Relaxed structures from a DFT study of the reaction Hf(NMe2)4 → Hf(NMe2)3* + NMe2* (dissociative adsorption) on bare Al(111)

They can include metastable forms and reference structures, such as a clean host or a free molecule. Learned potentials proposed many of the starting structures, and made any amorphous part.

A slab (Al64C8H24HfN4), relaxed in r2SCAN+rVV10 with the first 32 atoms held:
101
Lattice="11.281 0 0 -5.6405 9.7696 0 0 0 27.5" pbc="T T F"
Al 0 1.628 6
Al 2.82 1.628 6
Al 5.641 1.628 6
Al 8.461 1.628 6
Al -1.41 4.071 6
Al 1.41 4.071 6
Al 4.23 4.071 6
Al 7.051 4.071 6
Al -2.82 6.513 6
Al 0 6.513 6
Al 2.82 6.513 6
Al 5.641 6.513 6
Al -4.23 8.956 6
Al -1.41 8.956 6
Al 1.41 8.956 6
Al 4.23 8.956 6
Al 1.41 0.814 8.303
Al 4.23 0.814 8.303
Al 7.051 0.814 8.303
Al 9.871 0.814 8.303
Al 0 3.257 8.303
Al 2.82 3.257 8.303
Al 5.64 3.257 8.303
Al 8.461 3.257 8.303
Al -1.41 5.699 8.303
Al 1.41 5.699 8.303
Al 4.23 5.699 8.303
Al 7.051 5.699 8.303
Al -2.82 8.141 8.303
Al 0 8.141 8.303
Al 2.82 8.141 8.303
Al 5.641 8.141 8.303
Al 5.64 0.006 10.567
Al 8.46 0.004 10.567
Al 4.235 2.434 10.576
Al 7.051 2.447 10.575
Al 9.867 2.433 10.576
Al 0.023 4.867 10.584
Al 2.797 4.865 10.583
Al 5.65 4.886 10.566
Al 8.452 4.886 10.568
Al -1.414 7.32 10.566
Al 1.408 7.329 10.577
Al 4.232 7.321 10.563
Al -4.23 7.365 10.589
Al -5.607 9.764 10.614
Al -2.856 9.766 10.613
Al 1.41 2.476 10.659
Al -1.42 4.072 12.831
Al 4.25 4.073 12.83
Al -2.825 6.522 12.849
Al 2.808 6.493 12.849
Al 5.645 6.524 12.844
Al -1.406 8.946 12.836
Al 4.216 8.944 12.839
Al -0.028 1.62 12.909
Al 2.848 1.627 12.91
Al 5.662 1.626 12.863
Al 8.439 1.619 12.862
Al 7.054 4.07 12.891
Al 0.01 6.493 12.854
Al 1.406 8.953 12.892
Al 1.413 4.027 13.392
Al -4.232 8.975 13.395
N 1.443 3.936 15.378
N -4.251 9.057 15.386
H 9.601 2.368 15.537
H 4.505 0.873 15.564
H 3.558 4.051 15.592
H -0.644 4.287 15.584
H -2.162 8.715 15.588
H 4.916 8.937 15.61
Hf 1.414 1.608 15.671
H 2.717 5.613 15.694
H 5.759 7.377 15.705
H 0.369 5.709 15.853
H -3.165 7.287 15.855
C 2.656 4.546 15.957
C 0.302 4.623 16.009
C -3.105 8.373 16.013
C 5.82 8.443 15.969
C 9.684 1.972 16.55
H 9.019 1.096 16.612
C 4.413 1.266 16.578
H 5.072 2.145 16.646
N -0.23 1.609 16.865
N 3.042 1.619 16.885
H 2.638 4.474 17.049
H 0.282 4.429 17.089
H 5.844 8.514 17.061
H -3.086 8.566 17.093
H 9.299 2.731 17.247
H 4.8 0.507 17.275
C -0.16 1.075 18.214
C 2.961 2.155 18.233
H 10.375 0.281 18.356
H 0.82 0.644 18.428
H 1.978 2.584 18.439
H 3.704 2.951 18.379
H 3.16 1.381 18.99
H -0.362 1.851 18.968

A slab (Al64C8H24HfN4), relaxed in r2SCAN+rVV10 with the first 32 atoms held:
101
Lattice="11.281 0 0 -5.6405 9.7696 0 0 0 27.5" pbc="T T F"
Al 0 1.628 6
Al 2.82 1.628 6
Al 5.641 1.628 6
Al 8.461 1.628 6
Al -1.41 4.071 6
Al 1.41 4.071 6
Al 4.23 4.071 6
Al 7.051 4.071 6
Al -2.82 6.513 6
Al 0 6.513 6
Al 2.82 6.513 6
Al 5.641 6.513 6
Al -4.23 8.956 6
Al -1.41 8.956 6
Al 1.41 8.956 6
Al 4.23 8.956 6
Al 1.41 0.814 8.303
Al 4.23 0.814 8.303
Al 7.051 0.814 8.303
Al 9.871 0.814 8.303
Al 0 3.257 8.303
Al 2.82 3.257 8.303
Al 5.64 3.257 8.303
Al 8.461 3.257 8.303
Al -1.41 5.699 8.303
Al 1.41 5.699 8.303
Al 4.23 5.699 8.303
Al 7.051 5.699 8.303
Al -2.82 8.141 8.303
Al 0 8.141 8.303
Al 2.82 8.141 8.303
Al 5.641 8.141 8.303
Al 5.639 0.005 10.567
Al 8.459 0.004 10.568
Al 4.234 2.433 10.576
Al 7.051 2.446 10.575
Al 9.867 2.433 10.576
Al 0.024 4.867 10.584
Al 2.797 4.865 10.582
Al 5.651 4.886 10.566
Al 8.452 4.886 10.568
Al -1.414 7.32 10.565
Al 1.408 7.329 10.578
Al 4.232 7.321 10.563
Al -4.229 7.365 10.588
Al -5.607 9.763 10.614
Al -2.856 9.766 10.615
Al 1.409 2.476 10.659
Al -1.419 4.073 12.831
Al 4.249 4.073 12.828
Al -2.824 6.522 12.849
Al 2.808 6.494 12.85
Al 5.646 6.524 12.843
Al -1.404 8.945 12.836
Al 4.216 8.943 12.84
Al -0.03 1.62 12.907
Al 2.846 1.627 12.912
Al 5.659 1.626 12.864
Al 8.438 1.618 12.859
Al 7.054 4.07 12.89
Al 0.011 6.493 12.855
Al 1.405 8.954 12.893
Al 1.412 4.026 13.39
Al -4.231 8.974 13.393
N 1.445 3.933 15.374
N -4.241 9.054 15.386
H 9.58 2.415 15.522
H 4.485 0.938 15.579
H 3.561 4.035 15.582
H -0.639 4.304 15.581
H -2.145 8.749 15.585
H 4.929 8.899 15.619
Hf 1.398 1.605 15.67
H 2.73 5.6 15.702
H 5.797 7.352 15.697
H -3.123 7.301 15.841
H 0.389 5.715 15.857
C 2.663 4.531 15.955
C 0.31 4.629 16.008
C -3.082 8.386 16.007
C 5.843 8.417 15.97
C 9.656 1.995 16.526
H 8.981 1.127 16.566
C 4.383 1.306 16.602
H 5.027 2.194 16.693
N -0.263 1.609 16.834
N 3.005 1.629 16.915
H 2.649 4.447 17.046
H 0.288 4.43 17.087
H 5.871 8.478 17.062
H -3.067 8.571 17.089
H 9.279 2.743 17.24
H 4.781 0.538 17.282
C -0.201 1.045 18.172
H 10.332 0.25 18.294
C 2.913 2.135 18.272
H 0.778 0.607 18.381
H 3.649 2.933 18.44
H 1.925 2.552 18.482
H -0.404 1.806 18.941
H 3.114 1.347 19.015

A slab (Al64C8H24HfN4), relaxed in r2SCAN+rVV10 with the first 32 atoms held:
101
Lattice="11.281 0 0 -5.6405 9.7696 0 0 0 27.5" pbc="T T F"
Al 0 1.628 6
Al 2.82 1.628 6
Al 5.641 1.628 6
Al 8.461 1.628 6
Al -1.41 4.071 6
Al 1.41 4.071 6
Al 4.23 4.071 6
Al 7.051 4.071 6
Al -2.82 6.513 6
Al 0 6.513 6
Al 2.82 6.513 6
Al 5.641 6.513 6
Al -4.23 8.956 6
Al -1.41 8.956 6
Al 1.41 8.956 6
Al 4.23 8.956 6
Al 1.41 0.814 8.303
Al 4.23 0.814 8.303
Al 7.051 0.814 8.303
Al 9.871 0.814 8.303
Al 0 3.257 8.303
Al 2.82 3.257 8.303
Al 5.64 3.257 8.303
Al 8.461 3.257 8.303
Al -1.41 5.699 8.303
Al 1.41 5.699 8.303
Al 4.23 5.699 8.303
Al 7.051 5.699 8.303
Al -2.82 8.141 8.303
Al 0 8.141 8.303
Al 2.82 8.141 8.303
Al 5.641 8.141 8.303
Al 2.815 0.023 10.608
Al 5.646 0 10.581
Al -1.406 2.442 10.579
Al 1.44 2.425 10.586
Al 4.204 2.412 10.6
Al 7.046 2.442 10.566
Al -2.815 4.885 10.574
Al -0.018 4.891 10.569
Al 2.806 4.895 10.561
Al 5.649 4.921 10.59
Al -1.421 7.335 10.575
Al 1.399 7.339 10.578
Al 4.254 7.304 10.596
Al 7.024 7.318 10.612
Al -5.632 9.762 10.597
Al 2.821 9.763 10.58
Al 1.396 4.077 12.824
Al 4.221 4.078 12.778
Al 7.072 4.064 12.828
Al 0.038 1.627 12.874
Al 5.665 1.622 12.862
Al 8.493 1.612 12.874
Al -1.405 4.069 12.895
Al -2.844 6.513 12.867
Al -0.028 6.534 12.872
Al 2.796 6.512 12.862
Al 4.247 8.916 12.873
Al -4.225 8.954 12.932
Al -1.42 8.986 12.865
Al 1.417 8.956 12.903
Al 2.891 1.734 13.468
Al 5.596 6.399 13.463
N 3.054 1.994 15.436
N 5.451 6.13 15.431
H 7.256 3.108 15.486
H 1.225 5.003 15.499
H 1.089 2.785 15.63
H 7.416 5.342 15.633
H 4.806 0.808 15.681
Hf 4.246 4.066 15.657
H 3.696 7.314 15.669
H 5.218 8.206 15.85
H -2.359 9.686 15.852
H 1.223 1.063 16
H -4.001 7.067 15.992
C 3.785 0.872 16.061
C 1.731 2.034 16.091
C 6.773 6.096 16.087
C 4.714 7.25 16.054
C 7.002 2.827 16.51
C 1.485 5.293 16.519
H 7.125 1.737 16.588
H 1.356 6.383 16.59
N 5.649 3.224 16.847
N 2.844 4.908 16.849
H 3.823 0.995 17.148
H 4.67 7.125 17.14
H 1.833 2.272 17.157
H 7.736 3.296 17.182
H 0.76 4.824 17.201
H 6.669 5.866 17.155
C 5.348 2.833 18.213
C 3.15 5.307 18.211
H 5.598 1.776 18.377
H 4.289 2.957 18.446
H 4.211 5.186 18.439
H 2.897 6.364 18.371
H 5.928 3.421 18.94
H 2.574 4.72 18.943

A slab (Al64C8H24HfN4), relaxed in r2SCAN+rVV10 with the first 32 atoms held:
101
Lattice="11.281 0 0 -5.6405 9.7696 0 0 0 27.5" pbc="T T F"
Al 0 1.628 6
Al 2.82 1.628 6
Al 5.64 1.628 6
Al 8.461 1.628 6
Al -1.41 4.071 6
Al 1.41 4.071 6
Al 4.23 4.071 6
Al 7.051 4.071 6
Al -2.82 6.513 6
Al 0 6.513 6
Al 2.82 6.513 6
Al 5.64 6.513 6
Al -4.23 8.956 6
Al -1.41 8.956 6
Al 1.41 8.956 6
Al 4.23 8.956 6
Al 1.41 0.814 8.303
Al 4.23 0.814 8.303
Al 7.051 0.814 8.303
Al 9.871 0.814 8.303
Al 0 3.257 8.303
Al 2.82 3.257 8.303
Al 5.64 3.257 8.303
Al 8.461 3.257 8.303
Al -1.41 5.699 8.303
Al 1.41 5.699 8.303
Al 4.23 5.699 8.303
Al 7.051 5.699 8.303
Al -2.82 8.141 8.303
Al 0 8.141 8.303
Al 2.82 8.141 8.303
Al 5.64 8.141 8.303
Al 7.049 2.457 10.547
Al 0.002 0.033 10.596
Al 2.819 0.032 10.596
Al -1.378 2.435 10.584
Al 4.198 2.432 10.585
Al -2.823 4.891 10.577
Al 0.012 4.87 10.602
Al 2.806 4.869 10.59
Al 5.646 4.892 10.573
Al -4.229 7.341 10.589
Al -1.417 7.316 10.574
Al 1.407 7.314 10.575
Al 4.24 7.318 10.566
Al 0.003 9.76 10.563
Al 2.816 9.76 10.559
Al 1.41 2.411 10.73
Al 5.666 1.625 12.812
Al 8.43 1.624 12.797
Al -1.416 4.087 12.847
Al 4.236 4.089 12.829
Al -1.396 8.949 12.829
Al 4.213 8.948 12.825
Al 7.05 4.091 12.876
Al -2.827 6.533 12.906
Al 0 6.511 12.887
Al 2.82 6.509 12.854
Al 5.646 6.534 12.9
Al 1.41 8.941 12.892
Al -4.229 9.033 12.879
Al 1.407 4.02 13.034
Al -0.097 1.639 13.424
Al 2.907 1.648 13.427
N -0.443 1.6 15.503
N 3.234 1.633 15.488
H -1.8 3.236 15.518
H 4.286 3.477 15.575
H 4.334 9.436 15.577
H -1.267 9.626 15.631
H 8.724 1.652 15.669
H 5.305 2.055 15.717
H 2.185 6.528 15.73
H -3.009 9.381 15.741
H -5.2 9.453 15.786
H -0.233 5.987 15.902
C 10.805 0.225 16.03
C 3.443 0.282 16.03
C 9.599 2.247 15.964
C 4.331 2.473 16.001
Hf 1.393 2.674 15.985
H 3.379 5.258 15.992
N 1.376 4.668 16.295
C 2.43 5.655 16.354
C 0.102 5.26 16.657
H -0.679 4.502 16.754
H 10.659 0.232 17.114
H 3.522 0.313 17.121
H 9.599 2.335 17.06
H 4.284 2.537 17.097
H 2.574 6.017 17.385
H 0.172 5.779 17.624
H 1.429 0.093 17.879
N 1.44 2.211 17.999
C 1.441 0.894 18.615
H 1.547 4.208 18.668
C 1.516 3.197 19.067
H 2.334 0.753 19.244
H 0.568 0.76 19.272
H 2.416 3.044 19.681
H 0.653 3.117 19.745

A slab (Al64C8H24HfN4), relaxed in r2SCAN+rVV10 with the first 32 atoms held:
101
Lattice="11.281 0 0 -5.6405 9.7696 0 0 0 27.5" pbc="T T F"
Al 0 1.628 6
Al 2.82 1.628 6
Al 5.641 1.628 6
Al 8.461 1.628 6
Al -1.41 4.071 6
Al 1.41 4.071 6
Al 4.23 4.071 6
Al 7.051 4.071 6
Al -2.82 6.513 6
Al 0 6.513 6
Al 2.82 6.513 6
Al 5.641 6.513 6
Al -4.23 8.956 6
Al -1.41 8.956 6
Al 1.41 8.956 6
Al 4.23 8.956 6
Al 1.41 0.814 8.303
Al 4.23 0.814 8.303
Al 7.051 0.814 8.303
Al 9.871 0.814 8.303
Al 0 3.257 8.303
Al 2.82 3.257 8.303
Al 5.64 3.257 8.303
Al 8.461 3.257 8.303
Al -1.41 5.699 8.303
Al 1.41 5.699 8.303
Al 4.23 5.699 8.303
Al 7.051 5.699 8.303
Al -2.82 8.141 8.303
Al 0 8.141 8.303
Al 2.82 8.141 8.303
Al 5.641 8.141 8.303
Al 1.419 7.317 10.549
Al 0.007 0.007 10.586
Al 8.472 0.021 10.611
Al 4.226 2.449 10.559
Al 7.07 2.432 10.599
Al 9.855 2.428 10.607
Al 1.395 2.471 10.603
Al -2.808 4.891 10.562
Al 0.022 4.859 10.582
Al 2.791 4.867 10.58
Al 5.647 4.9 10.554
Al -4.217 7.338 10.589
Al 4.244 7.338 10.568
Al -1.404 7.358 10.594
Al -2.798 9.758 10.592
Al -0.028 9.755 10.598
Al 2.801 1.644 12.821
Al 5.61 1.679 12.83
Al 4.223 4.095 12.827
Al 7.058 4.101 12.824
Al 0.016 6.47 12.811
Al 2.848 6.487 12.823
Al 1.441 8.897 12.802
Al -0.027 1.618 12.9
Al -1.415 4.043 12.86
Al -2.789 6.536 12.877
Al 5.667 6.526 12.887
Al 4.255 8.948 12.897
Al -4.189 8.959 12.889
Al 8.404 1.591 13.085
Al -1.332 8.985 13.383
Al 1.416 4.05 13.506
N 1.444 4.061 15.349
Hf 6.479 0.364 15.363
N -1.135 9.089 15.409
H 3.499 3.655 15.542
H 7.167 3.722 15.454
H -0.617 4.414 15.582
H -0.364 7.121 15.603
H 1.779 7.13 15.612
H 3.429 1.132 15.652
H -3.187 9.435 15.851
C 3.436 0.114 16.045
H -2.078 7.275 15.996
H 3.468 7.44 16.012
C -1.102 7.771 16.073
C 2.619 3.857 16.161
C 0.277 4.22 16.183
C 2.432 7.616 16.341
N 6.373 2.063 16.447
C 6.689 3.47 16.402
H 5.792 4.096 16.512
N 2.15 9.033 16.462
H 0.079 3.319 16.788
H 2.848 4.737 16.786
H 2.493 3.005 16.851
H 0.393 5.06 16.889
H 3.576 0.159 17.13
H -0.848 7.876 17.135
H 4.108 9.506 17.086
H 7.385 3.742 17.211
H 2.299 7.107 17.307
C 3.068 9.637 17.415
H 8.524 0.938 17.512
H 5.687 0.604 17.822
C 5.843 1.691 17.752
H 4.877 2.175 17.957
H 2.976 9.171 18.408
H 6.54 1.958 18.559

A slab (Al64C8H24HfN4), relaxed in r2SCAN+rVV10 with the first 32 atoms held:
101
Lattice="11.281 0 0 -5.6405 9.7696 0 0 0 27.5" pbc="T T F"
Al 0 1.628 6
Al 2.82 1.628 6
Al 5.641 1.628 6
Al 8.461 1.628 6
Al -1.41 4.071 6
Al 1.41 4.071 6
Al 4.23 4.071 6
Al 7.051 4.071 6
Al -2.82 6.513 6
Al 0 6.513 6
Al 2.82 6.513 6
Al 5.641 6.513 6
Al -4.23 8.956 6
Al -1.41 8.956 6
Al 1.41 8.956 6
Al 4.23 8.956 6
Al 1.41 0.814 8.303
Al 4.23 0.814 8.303
Al 7.051 0.814 8.303
Al 9.871 0.814 8.303
Al 0 3.257 8.303
Al 2.82 3.257 8.303
Al 5.64 3.257 8.303
Al 8.461 3.257 8.303
Al -1.41 5.699 8.303
Al 1.41 5.699 8.303
Al 4.23 5.699 8.303
Al 7.051 5.699 8.303
Al -2.82 8.141 8.303
Al 0 8.141 8.303
Al 2.82 8.141 8.303
Al 5.641 8.141 8.303
Al 0.007 0.006 10.585
Al 8.473 0.021 10.612
Al 4.226 2.45 10.559
Al 7.07 2.431 10.599
Al 9.855 2.427 10.606
Al 1.394 2.472 10.601
Al -2.808 4.89 10.561
Al 0.023 4.859 10.582
Al 2.791 4.868 10.58
Al 5.647 4.899 10.554
Al -4.217 7.338 10.587
Al 1.418 7.319 10.55
Al 4.244 7.337 10.567
Al -1.405 7.358 10.593
Al -2.798 9.758 10.591
Al -0.028 9.756 10.599
Al 2.797 1.647 12.818
Al 5.609 1.681 12.831
Al 4.222 4.096 12.827
Al 7.06 4.098 12.823
Al 0.012 6.472 12.81
Al 2.847 6.489 12.824
Al 1.441 8.899 12.805
Al -0.028 1.619 12.898
Al -1.416 4.042 12.859
Al -2.792 6.536 12.876
Al 5.666 6.522 12.884
Al 4.26 8.946 12.894
Al -4.189 8.958 12.887
Al 8.405 1.59 13.082
Al -1.338 8.988 13.378
Al 1.413 4.054 13.504
N 1.438 4.069 15.347
Hf 6.459 0.37 15.361
N -1.153 9.095 15.406
H 3.496 3.683 15.545
H 7.129 3.729 15.457
H 3.419 1.145 15.637
H -0.625 4.411 15.576
H -0.396 7.122 15.607
H 1.747 7.125 15.611
H -3.207 9.455 15.831
C 3.418 0.128 16.031
H -2.109 7.292 16.003
H 3.44 7.426 16.003
C -1.128 7.781 16.075
C 2.611 3.871 16.162
C 0.267 4.219 16.179
C 2.405 7.613 16.334
C 6.668 3.471 16.412
N 2.136 9.032 16.445
N 6.356 2.063 16.455
H 5.772 4.095 16.54
H 2.491 3.011 16.844
H 0.072 3.314 16.778
H 2.828 4.747 16.795
H 0.378 5.055 16.889
H 3.551 0.174 17.118
H -0.871 7.888 17.137
H 4.102 9.493 17.053
H 7.377 3.74 17.21
H 2.273 7.112 17.305
C 3.064 9.637 17.388
H 8.53 0.94 17.476
H 5.687 0.596 17.832
C 5.843 1.684 17.764
H 4.881 2.167 17.985
H 2.974 9.181 18.385
H 6.551 1.945 18.564

A slab (Al64C8H24HfN4), relaxed in r2SCAN+rVV10 with the first 32 atoms held:
101
Lattice="11.281 0 0 -5.6405 9.7696 0 0 0 27.5" pbc="T T F"
Al 0 1.628 6
Al 2.82 1.628 6
Al 5.641 1.628 6
Al 8.461 1.628 6
Al -1.41 4.071 6
Al 1.41 4.071 6
Al 4.23 4.071 6
Al 7.051 4.071 6
Al -2.82 6.513 6
Al 0 6.513 6
Al 2.82 6.513 6
Al 5.641 6.513 6
Al -4.23 8.956 6
Al -1.41 8.956 6
Al 1.41 8.956 6
Al 4.23 8.956 6
Al 1.41 0.814 8.303
Al 4.23 0.814 8.303
Al 7.051 0.814 8.303
Al 9.871 0.814 8.303
Al 0 3.257 8.303
Al 2.82 3.257 8.303
Al 5.64 3.257 8.303
Al 8.461 3.257 8.303
Al -1.41 5.699 8.303
Al 1.41 5.699 8.303
Al 4.23 5.699 8.303
Al 7.051 5.699 8.303
Al -2.82 8.141 8.303
Al 0 8.141 8.303
Al 2.82 8.141 8.303
Al 5.641 8.141 8.303
Al 9.871 2.439 10.56
Al 1.402 2.465 10.599
Al 4.219 2.456 10.621
Al 7.058 2.453 10.559
Al 2.799 4.84 10.633
Al -2.823 4.895 10.56
Al 0.039 4.867 10.597
Al 5.628 4.873 10.608
Al 1.412 7.316 10.553
Al 4.235 7.303 10.587
Al 7.043 7.317 10.58
Al -1.416 7.354 10.583
Al -5.636 9.761 10.573
Al -2.798 9.754 10.606
Al -0.034 9.756 10.582
Al 2.829 9.765 10.555
Al 5.702 1.62 12.809
Al 8.48 1.622 12.843
Al -1.426 4.085 12.803
Al -0.014 6.558 12.829
Al 1.429 8.949 12.807
Al 2.756 1.633 12.871
Al -0.022 1.65 12.86
Al 7.078 4.088 12.872
Al -2.819 6.548 12.868
Al 2.828 6.482 12.855
Al 5.633 6.478 12.918
Al -4.241 8.941 12.856
Al 4.238 8.944 12.884
Al 4.208 4 13.046
Al -1.391 9.005 13.358
Al 1.322 4.103 13.535
N 1.056 4.464 15.33
Hf 4.281 1.628 15.418
N -1.313 9.183 15.372
H -0.892 3.689 15.515
H 0.806 9.15 15.502
H 2.98 5.251 15.627
H 1.229 1.256 15.667
H -3.385 8.829 15.661
H 7.999 2.663 15.91
H 0.022 7.628 15.921
C -0.225 4.413 15.995
H -0.747 5.386 15.999
H -2.348 7.428 15.96
C -0.064 8.717 16.001
H 6.306 4.379 16.078
C 2.021 5.163 16.145
C -2.426 8.516 16.073
H 7.586 0.965 16.164
N 5.965 2.296 16.303
H 1.697 6.186 16.4
C 7.36 1.979 16.49
H 4.641 3.945 16.481
C 1.472 1.458 16.714
C 5.694 3.68 16.667
N 2.877 1.786 16.875
H 0.837 2.288 17.041
H -0.115 4.113 17.048
H 2.197 4.635 17.095
H -2.407 8.763 17.141
H -0.036 8.992 17.064
H 1.203 0.574 17.309
H 7.648 2.075 17.547
H 5.88 3.861 17.735
C 3.162 2.083 18.267
H 4.22 2.298 18.416
H 2.577 2.943 18.622
H 2.9 1.23 18.909

A slab (Al64C8H24HfN4), relaxed in r2SCAN+rVV10 with the first 32 atoms held:
101
Lattice="11.281 0 0 -5.6405 9.7696 0 0 0 27.5" pbc="T T F"
Al 0 1.628 6
Al 2.82 1.628 6
Al 5.64 1.628 6
Al 8.461 1.628 6
Al -1.41 4.071 6
Al 1.41 4.071 6
Al 4.23 4.071 6
Al 7.051 4.071 6
Al -2.82 6.513 6
Al 0 6.513 6
Al 2.82 6.513 6
Al 5.64 6.513 6
Al -4.23 8.956 6
Al -1.41 8.956 6
Al 1.41 8.956 6
Al 4.23 8.956 6
Al 1.41 0.814 8.303
Al 4.23 0.814 8.303
Al 7.051 0.814 8.303
Al 9.871 0.814 8.303
Al 0 3.257 8.303
Al 2.82 3.257 8.303
Al 5.64 3.257 8.303
Al 8.461 3.257 8.303
Al -1.41 5.699 8.303
Al 1.41 5.699 8.303
Al 4.23 5.699 8.303
Al 7.051 5.699 8.303
Al -2.82 8.141 8.303
Al 0 8.141 8.303
Al 2.82 8.141 8.303
Al 5.64 8.141 8.303
Al 7.058 2.449 10.537
Al -0.004 4.901 10.549
Al 2.833 0.037 10.628
Al -1.389 2.445 10.573
Al 1.438 2.408 10.592
Al -2.816 4.89 10.57
Al 2.855 4.881 10.564
Al 5.63 4.876 10.59
Al -4.222 7.319 10.569
Al -1.406 7.336 10.578
Al 1.416 7.328 10.582
Al 4.247 7.352 10.608
Al -0.005 9.764 10.558
Al 2.856 9.753 10.582
Al 5.625 9.755 10.627
Al 4.177 2.467 10.687
Al 1.396 4.095 12.741
Al 5.694 1.585 12.756
Al 8.494 1.635 12.808
Al -4.18 8.905 12.839
Al 0.064 1.664 12.915
Al -1.401 4.091 12.86
Al 7.069 4.059 12.859
Al -2.787 6.498 12.862
Al 0.002 6.539 12.892
Al 2.855 6.519 12.862
Al 5.653 6.476 12.87
Al 1.449 8.946 12.865
Al -1.402 9.004 12.928
Al 4.26 4.046 13.149
Al 4.28 8.991 13.366
Al 2.865 1.714 13.616
N 3.779 3.133 14.891
H 5.556 2 15.217
H 1.998 4.249 15.223
N 4.349 9.079 15.386
Hf 0.739 0.211 15.462
H 8.989 1.173 15.568
H -0.572 3.064 15.6
H 4.968 7.063 15.601
C 4.899 2.699 15.742
C 2.872 3.888 15.77
H 2.331 9.524 15.876
C 8.976 0.176 16.014
H -2.585 6.902 15.962
H 3.277 7.361 16.008
H 5.507 3.557 16.057
H 6.952 6.66 16.075
C 4.29 7.777 16.072
H 3.385 4.76 16.198
H -1.628 9.094 16.26
N -3.698 8.641 16.377
C -3.494 7.218 16.498
H 4.527 2.197 16.643
H 2.514 3.251 16.587
H 2.976 0.689 16.685
C -0.339 2.906 16.656
C -2.527 9.375 16.828
N 0.398 1.672 16.852
H 0.238 3.776 17.002
H 9.172 0.278 17.089
H 4.559 7.878 17.132
H -1.284 2.899 17.22
H -3.376 6.923 17.552
H -2.332 9.216 17.899
C 0.745 1.521 18.254
H 1.232 0.563 18.441
H 1.417 2.324 18.594
H -0.153 1.567 18.886
